Relaxed structures from a DFT study of gaseous OsCp2; name: bis(cyclopentadienyl)osmium

They can include metastable forms and fragments. An ion may have rearranged or come apart. Learned potentials proposed many of the starting structures.

The neutral form of OsCp2 (10 C, 10 H and 1 Os atoms, singlet), relaxed in ωB97X-D3(BJ):
21
pbc="F F F"
Os 0 0 0
C 1.326 -1.637 -0.576
C 1.165 -0.746 -1.69
C 1.666 0.543 -1.304
C 2.137 0.448 0.049
C 1.927 -0.899 0.499
H 1.059 -2.692 -0.557
H 0.755 -1.007 -2.664
H 1.703 1.43 -1.933
H 2.593 1.251 0.625
H 2.196 -1.297 1.476
C -1.361 0.017 1.707
C -1.963 -0.72 0.632
C -2.123 0.171 -0.481
C -1.622 1.459 -0.094
C -1.151 1.364 1.258
H -1.126 -0.372 2.697
H -2.264 -1.766 0.663
H -2.568 -0.08 -1.443
H -1.62 2.357 -0.711
H -0.729 2.176 1.848

The cation of OsCp2 (10 C, 10 H and 1 Os atoms, charge +1, doublet), relaxed in ωB97X-D3(BJ):
21
pbc="F F F"
Os -0.002 0 -0.005
C 1.382 -1.647 -0.604
C 1.281 -0.766 -1.719
C 1.739 0.52 -1.318
C 2.136 0.445 0.057
C 1.916 -0.906 0.502
H 1.105 -2.701 -0.598
H 0.886 -1.024 -2.703
H 1.776 1.409 -1.949
H 2.567 1.255 0.645
H 2.155 -1.307 1.487
C -1.354 0.024 1.707
C -2.019 -0.698 0.66
C -2.227 0.194 -0.43
C -1.694 1.466 -0.078
C -1.152 1.372 1.246
H -1.091 -0.369 2.689
H -2.317 -1.746 0.691
H -2.684 -0.063 -1.387
H -1.696 2.355 -0.71
H -0.708 2.188 1.816
